Relaxed structures: P213 CoSi(100) on Cmc21 WP2(021)

5 cells of CoSi(100) on 4 of WP2(021), with [011] along [100]; the film is strained by +2.5% and −3.5% in the plane and +0.6% along its normal. The learned potential PET-MAD placed the film on the substrate, for up to three pairs of terminations. DFT then relaxed up to 6 Å on each side of the interface, with the rest of the substrate held and the rest of the film rigid, and the same atoms of each slab alone.

The interface (60 Co, 64 P, 60 Si and 32 W atoms), relaxed in r2SCAN+rVV10:
216
Lattice="6.3431 0 0 3.1716 14.936 0 0 0 40.32" pbc="T T F"
P 1.583 6.01 6.512
P 4.755 6.01 6.512
P 3.169 13.478 6.512
P 6.341 13.478 6.512
W 3.169 4.342 7.385
W 6.341 4.342 7.385
W 4.755 11.81 7.385
W 7.927 11.81 7.385
P 3.169 1.899 7.843
P 6.34 1.899 7.843
W 3.171 7.408 7.848
W 6.343 7.408 7.848
P 4.755 9.367 7.843
P 7.926 9.367 7.843
W 4.757 14.876 7.848
W 7.929 14.876 7.848
P 1.584 4.339 9.177
P 4.755 4.339 9.177
P 3.169 11.807 9.177
P 6.341 11.807 9.177
P 1.587 6.474 9.412
P 4.759 6.474 9.412
P 3.173 13.942 9.412
P 6.345 13.942 9.412
P 3.172 1.845 10.075
P 6.343 1.845 10.075
P 4.757 9.313 10.075
P 7.929 9.313 10.075
W 1.586 0.126 10.943
W 4.758 0.126 10.943
W 3.172 7.594 10.943
W 6.344 7.594 10.943
W 1.586 3.274 11.402
W 4.757 3.274 11.402
W 3.172 10.742 11.402
W 6.343 10.742 11.402
P 3.172 5.167 11.72
P 6.343 5.167 11.72
P 4.757 12.635 11.72
P 7.929 12.635 11.72
P 3.172 0.172 12.845
P 6.343 0.172 12.845
P 4.757 7.64 12.845
P 7.929 7.64 12.845
P 3.172 2.312 13.046
P 6.343 2.312 13.046
P 4.757 9.78 13.046
P 7.929 9.78 13.046
P 3.172 5.124 13.869
P 6.343 5.124 13.869
P 4.757 12.592 13.869
P 7.929 12.592 13.869
W 1.586 3.379 14.639
W 4.757 3.379 14.639
W 3.172 10.847 14.639
W 6.343 10.847 14.639
W 1.586 6.586 15.11
W 4.757 6.586 15.11
W 3.172 14.054 15.11
W 6.343 14.054 15.11
P 1.586 1.013 15.422
P 4.761 1.009 15.408
P 3.173 8.48 15.438
P 6.341 8.474 15.427
P 4.748 10.947 16.545
P 7.933 10.947 16.545
P 3.176 3.518 16.556
P 6.34 3.491 16.571
P 4.77 13.078 16.74
P 7.946 13.081 16.721
P 3.175 5.644 16.82
P 6.321 5.625 16.787
P 1.621 0.99 17.567
P 4.79 0.955 17.556
P 3.174 8.434 17.601
P 6.321 8.419 17.588
W 3.208 14.146 18.327
W 1.556 6.708 18.355
W 4.749 6.704 18.449
W 6.376 14.09 18.356
W 3.201 2.397 18.749
W 6.34 2.44 18.848
W 4.736 9.942 18.823
W 7.928 9.945 18.838
P 6.339 11.737 18.95
P 3.181 11.78 19.051
P 1.617 4.311 19.395
P 4.767 4.264 19.541
P 3.057 7.106 20.221
P 8.024 14.017 20.249
P 4.822 14.343 20.225
P 4.778 1.346 20.302
P 1.673 1.681 20.387
P 6.346 6.844 20.399
P 6.32 9.027 20.414
P 3.139 9.24 20.674
Co 5.214 3.698 21.772
Si 1.221 4.528 21.763
Co 5.073 9.669 22.011
Si 7.342 10.756 22.001
Co 2.196 6.667 22.142
Co 8.269 12.81 22.1
Co 1.924 0.731 22.232
Si 4.112 13.553 22.193
Si 4.095 1.639 22.328
Si 4.272 7.532 22.314
Co 6.024 6.121 22.59
Si 3.713 5.094 22.728
Si 3.608 11.297 22.833
Si 6.793 2.341 22.889
Si 6.877 8.259 22.94
Co 2.597 9.185 22.879
Co 5.764 12.09 23.014
Si 6.785 14.226 22.966
Co 5.796 0.193 23.125
Co 2.595 3.128 23.058
Si 5.865 4.402 24.194
Co 1.714 5.269 24.216
Co 8.054 11.246 24.235
Co 4.908 2.345 24.281
Si 2.701 7.334 24.318
Co 4.957 8.241 24.28
Si 5.839 10.308 24.299
Co 4.871 14.201 24.305
Si 2.61 1.348 24.4
Si 8.972 13.303 24.361
Si 3.247 3.817 25.132
Co 4.293 5.886 25.123
Si 6.459 6.726 25.098
Si 3.259 9.764 25.113
Si 6.415 12.731 25.146
Si 6.415 0.824 25.177
Co 1.06 2.952 25.18
Co 7.456 8.887 25.168
Co 4.236 11.874 25.175
Co 7.4 14.882 25.211
Co 5.179 3.825 26.433
Co 2.012 6.791 26.45
Co 1.99 0.814 26.49
Si 4.241 1.762 26.526
Si 1.066 4.736 26.512
Si 4.241 7.699 26.506
Co 5.172 9.772 26.45
Si 7.4 10.695 26.515
Co 8.333 12.75 26.473
Si 4.225 13.679 26.531
Si 6.816 2.307 27.338
Si 3.644 5.294 27.338
Si 6.816 8.281 27.338
Si 3.644 11.268 27.338
Si 6.816 14.255 27.338
Co 5.818 0.178 27.374
Co 2.646 3.165 27.374
Co 5.818 6.152 27.374
Co 2.646 9.139 27.374
Co 5.818 12.127 27.374
Si 2.661 1.365 28.715
Co 4.902 2.285 28.656
Si 5.832 4.352 28.715
Co 1.73 5.272 28.656
Si 2.661 7.34 28.715
Co 4.902 8.259 28.656
Si 5.832 10.327 28.715
Co 8.073 11.246 28.656
Si 9.004 13.314 28.715
Co 4.902 14.233 28.656
Si 6.414 0.797 29.53
Si 3.242 3.784 29.53
Si 6.414 6.772 29.53
Si 3.242 9.759 29.53
Si 6.414 12.746 29.53
Co 1.073 2.922 29.563
Co 4.245 5.909 29.563
Co 7.416 8.896 29.563
Co 4.245 11.884 29.563
Co 7.416 14.871 29.563
Co 1.969 0.823 30.817
Co 5.141 3.81 30.817
Co 1.969 6.798 30.817
Co 5.141 9.785 30.817
Co 8.312 12.772 30.817
Si 4.214 1.735 30.909
Si 1.043 4.722 30.909
Si 4.214 7.709 30.909
Si 7.386 10.696 30.909
Si 4.214 13.684 30.909
Co 5.816 0.18 31.707
Si 6.809 2.31 31.73
Co 2.644 3.167 31.707
Si 3.638 5.297 31.73
Co 5.816 6.155 31.707
Si 6.809 8.284 31.73
Co 2.644 9.142 31.707
Si 3.638 11.271 31.73
Co 5.816 12.129 31.707
Si 6.809 14.259 31.73
Co 4.879 2.328 32.987
Co 1.708 5.315 32.987
Co 4.879 8.302 32.987
Co 8.051 11.289 32.987
Co 4.879 14.276 32.987
Si 2.661 1.402 33.241
Si 5.832 4.389 33.241
Si 2.661 7.376 33.241
Si 5.832 10.364 33.241
Si 9.004 13.351 33.241
Co 1.088 2.907 33.816
Co 4.26 5.894 33.816
Co 7.431 8.881 33.816
Co 4.26 11.868 33.816
Co 7.431 14.856 33.816
Si 6.418 0.847 33.883
Si 3.246 3.834 33.883
Si 6.418 6.821 33.883
Si 3.246 9.808 33.883
Si 6.418 12.796 33.883

The strained slab of P213 CoSi(100) alone (60 Co and 60 Si atoms), relaxed in r2SCAN+rVV10:
120
Lattice="6.3431 0 0 3.1716 14.936 0 0 0 25.6" pbc="T T F"
Si 4.149 1.684 6.931
Si 7.321 4.671 6.931
Si 4.149 7.658 6.931
Si 7.321 10.645 6.931
Si 4.149 13.632 6.931
Co 2.027 0.74 6.981
Co 5.199 3.727 6.981
Co 2.027 6.714 6.981
Co 5.199 9.701 6.981
Co 8.37 12.689 6.981
Si 0.502 2.286 7.613
Si 3.673 5.273 7.613
Si 6.845 8.26 7.613
Si 3.673 11.247 7.613
Si 6.845 14.235 7.613
Co 5.807 0.205 7.772
Co 2.635 3.192 7.772
Co 5.807 6.179 7.772
Co 2.635 9.166 7.772
Co 5.807 12.154 7.772
Si 2.684 1.345 9.09
Co 4.902 2.259 9.063
Si 5.856 4.333 9.09
Co 1.73 5.246 9.063
Si 2.684 7.32 9.09
Co 4.902 8.233 9.063
Si 5.856 10.307 9.09
Co 8.073 11.22 9.063
Si 9.027 13.294 9.09
Co 4.902 14.208 9.063
Si 6.45 0.796 9.91
Si 3.278 3.783 9.91
Si 6.45 6.77 9.91
Si 3.278 9.758 9.91
Si 6.45 12.745 9.91
Co 1.109 2.917 9.951
Co 4.281 5.904 9.951
Co 7.452 8.891 9.951
Co 4.281 11.879 9.951
Co 7.452 14.866 9.951
Co 2.023 0.815 11.236
Co 5.194 3.802 11.236
Co 2.023 6.789 11.236
Co 5.194 9.776 11.236
Co 8.366 12.764 11.236
Si 4.252 1.737 11.296
Si 1.081 4.725 11.296
Si 4.252 7.712 11.296
Si 7.424 10.699 11.296
Si 4.252 13.686 11.296
Si 0.492 2.303 12.116
Si 3.664 5.29 12.116
Si 6.836 8.277 12.116
Si 3.664 11.264 12.116
Si 6.836 14.252 12.116
Co 5.838 0.174 12.152
Co 2.666 3.161 12.152
Co 5.838 6.148 12.152
Co 2.666 9.136 12.152
Co 5.838 12.123 12.152
Co 4.922 2.281 13.435
Co 1.75 5.268 13.435
Co 4.922 8.255 13.435
Co 8.093 11.242 13.435
Co 4.922 14.23 13.435
Si 2.68 1.361 13.494
Si 5.852 4.348 13.494
Si 2.68 7.336 13.494
Si 5.852 10.323 13.494
Si 9.024 13.31 13.494
Si 6.434 0.793 14.308
Co 1.093 2.918 14.341
Si 3.262 3.78 14.308
Co 4.265 5.905 14.341
Si 6.434 6.768 14.308
Co 7.436 8.892 14.341
Si 3.262 9.755 14.308
Co 4.265 11.88 14.341
Si 6.434 12.742 14.308
Co 7.436 14.867 14.341
Co 1.989 0.819 15.595
Co 5.161 3.807 15.595
Co 1.989 6.794 15.595
Co 5.161 9.781 15.595
Co 8.332 12.768 15.595
Si 4.234 1.731 15.687
Si 1.063 4.718 15.687
Si 4.234 7.705 15.687
Si 7.406 10.693 15.687
Si 4.234 13.68 15.687
Co 5.835 0.176 16.486
Si 6.829 2.306 16.509
Co 2.664 3.164 16.486
Si 3.658 5.293 16.509
Co 5.835 6.151 16.486
Si 6.829 8.28 16.509
Co 2.664 9.138 16.486
Si 3.658 11.267 16.509
Co 5.835 12.125 16.486
Si 6.829 14.255 16.509
Co 4.899 2.324 17.765
Co 1.728 5.311 17.765
Co 4.899 8.298 17.765
Co 8.071 11.285 17.765
Co 4.899 14.273 17.765
Si 2.681 1.398 18.019
Si 5.852 4.385 18.019
Si 2.681 7.372 18.019
Si 5.852 10.36 18.019
Si 9.024 13.347 18.019
Co 1.108 2.903 18.594
Co 4.279 5.89 18.594
Co 7.451 8.877 18.594
Co 4.279 11.864 18.594
Co 7.451 14.852 18.594
Si 6.438 0.843 18.661
Si 3.266 3.83 18.661
Si 6.438 6.817 18.661
Si 3.266 9.805 18.661
Si 6.438 12.792 18.661
